Relaxed structures: C2/c Bi2Se3O10(110) on R-3m YOF(01-12)

2 cells of Bi2Se3O10(110) on 5 of YOF(01-12), with [001] along [20-2-1]; the film is strained by +0.8% and −4.8% in the plane and +2.6% along its normal. The learned potential PET-MAD placed the film on the substrate, for up to three pairs of terminations. DFT then relaxed up to 6 Å on each side of the interface, with the rest of the substrate held and the rest of the film rigid, and the same atoms of each slab alone.

The strained slab of C2/c Bi2Se3O10(110) alone (24 Bi, 120 O and 36 Se atoms), relaxed in r2SCAN+rVV10:
180
Lattice="3.786 6.6469 0 -15.1441 6.6469 0 0 0 33.6" pbc="T T F"
O -0.161 1.661 6.664
O -5.84 8.309 6.663
Se -1.825 1.522 7.04
Se -7.504 8.171 7.04
O -7.827 6.562 7.155
O 1.639 6.561 7.157
Se -10.262 5.515 8.118
Se -0.798 5.515 8.118
O -8.93 4.403 8.167
O 0.534 4.403 8.166
O -4.025 2.787 8.402
O -9.705 9.436 8.403
O -2.057 4.504 8.549
O -11.906 7.796 8.542
O -2.441 7.796 8.54
O -7.734 11.151 8.55
Bi 0.818 2.207 8.594
Bi -4.861 8.854 8.593
O -1.49 1.742 8.813
O -7.169 8.389 8.812
O -6.524 3.684 9.017
O -12.204 10.331 9.021
Se -5.442 2.445 9.158
Se -11.122 9.092 9.16
O -14.401 6.524 9.294
O -4.935 6.524 9.293
O -9.756 6.304 9.579
O -0.292 6.304 9.578
Bi -7.548 5.857 9.708
Bi 1.916 5.857 9.708
Bi -2.52 3.156 10.29
Bi -8.198 9.803 10.291
O -0.242 2.988 10.663
O -5.92 9.635 10.663
O -4.987 2.345 10.751
Se -13.813 6.369 10.843
Se -4.348 6.37 10.842
O -10.666 8.992 10.753
O -3.013 5.408 10.933
O -8.692 12.054 10.933
O -8.052 7.457 11.396
O 1.413 7.458 11.396
O -13.25 7.811 11.396
O -3.785 7.812 11.396
O -8.013 4.712 11.631
O 1.451 4.711 11.63
O -5.584 5.746 11.695
O -11.262 12.392 11.696
Se 0.433 3.501 12.172
Bi -10.8 7.006 12.229
Bi -1.335 7.007 12.229
Se -5.245 10.148 12.172
O -0.946 4.478 12.686
O -6.625 11.125 12.686
O -3.683 3.548 13.111
Se -7.565 7.112 13.051
Se 1.9 7.112 13.051
O -9.362 10.195 13.111
O -1.239 1.972 13.441
O -6.918 8.619 13.441
O -11.581 8.752 13.382
O -2.116 8.752 13.382
O -9.132 7.164 13.72
O 0.333 7.164 13.72
Se -5.25 3.608 13.78
Se -10.929 10.255 13.78
O -11.864 6.246 14.147
O -2.399 6.246 14.147
Bi -1.974 3.753 14.582
Bi -7.653 10.4 14.582
Se -13.24 7.168 14.742
Se -3.774 7.168 14.742
O 0.456 3.128 15.086
O -4.751 5.847 15.13
O -5.223 9.775 15.086
O -10.43 12.494 15.13
O -7.273 5.245 15.361
O 2.192 5.245 15.361
O -4.877 3.248 15.48
O -10.556 9.895 15.48
Se -8.493 4.369 16.039
Se 0.972 4.369 16.039
O -2.215 1.859 16.107
O -7.895 8.506 16.107
O -9.904 5.202 16.259
O -0.439 5.202 16.259
O -12.621 7.625 16.272
O -3.156 7.625 16.272
Bi -10.398 7.568 16.564
Bi -0.933 7.568 16.564
Bi -5.355 4.851 17.042
Bi -11.034 11.498 17.042
O -3.134 4.795 17.341
O -8.813 11.442 17.341
O -0.169 0.569 17.354
O -5.849 7.216 17.354
O -7.853 3.908 17.494
O 1.612 3.908 17.494
Se -1.58 1.405 17.566
Se -7.259 8.052 17.566
O -5.195 2.526 18.128
O -10.874 9.173 18.128
O -8.483 7.181 18.245
O 0.982 7.181 18.245
O -1.068 2.651 18.515
O -10.996 6.569 18.477
O -1.531 6.569 18.477
O -6.747 9.298 18.515
Se -2.514 5.254 18.87
Se -8.193 11.901 18.87
Bi -13.784 8.67 19.026
Bi -4.319 8.67 19.026
O -13.35 6.185 19.463
O -3.885 6.185 19.463
Se -4.825 2.172 19.828
Se -10.504 8.819 19.828
O -6.622 5.255 19.888
O 2.843 5.255 19.888
O -4.177 3.679 20.219
O 0.624 3.812 20.159
O -9.857 10.326 20.219
O -5.055 10.459 20.159
O -12.071 8.87 20.497
O -2.606 8.87 20.497
Se -8.189 5.314 20.557
Se 1.276 5.315 20.557
O 0.341 1.306 20.924
O -5.338 7.953 20.924
Se -1.04 2.273 21.44
Bi -4.957 5.433 21.383
Se -6.72 8.92 21.44
Bi -10.636 12.08 21.383
O -10.182 6.691 21.906
O -0.717 6.691 21.906
O -2.046 1.048 21.969
O -7.725 7.695 21.969
O -2.495 4.614 22.248
O -7.716 4.964 22.212
O 1.749 4.964 22.212
O -8.174 11.261 22.248
O -12.755 7.018 22.658
O -3.29 7.018 22.658
Se -11.41 6.071 22.774
Se -1.945 6.072 22.774
O -5.105 3.467 22.87
O -10.784 10.114 22.87
O -0.377 2.775 22.951
O -6.056 9.422 22.951
Bi -13.244 9.272 23.32
Bi -3.779 9.272 23.32
Bi -8.219 6.569 23.906
Bi 1.246 6.569 23.906
O -6.008 6.126 24.033
O 3.457 6.126 24.033
O -10.824 5.941 24.325
O -1.359 5.941 24.325
Se -4.643 3.338 24.46
Se -10.322 9.985 24.46
O -3.53 2.118 24.551
O -9.209 8.765 24.551
O -8.589 4.038 24.799
O 0.876 4.038 24.799
Bi -1.457 3.589 24.999
Bi -7.136 10.236 24.999
O -3.866 4.627 25.112
O -13.707 7.924 25.067
O -4.242 7.924 25.067
O -9.545 11.274 25.112
O -6.041 2.949 25.228
O -11.72 9.596 25.228
O -1.165 1.394 25.433
O -6.844 8.041 25.433
Se -14.975 6.924 25.487
Se -5.509 6.924 25.487
O -7.964 5.882 26.454
O 1.501 5.882 26.454
Se -8.278 4.27 26.569
Se 1.187 4.27 26.569
O -0.477 4.134 26.944
O -6.156 10.781 26.944
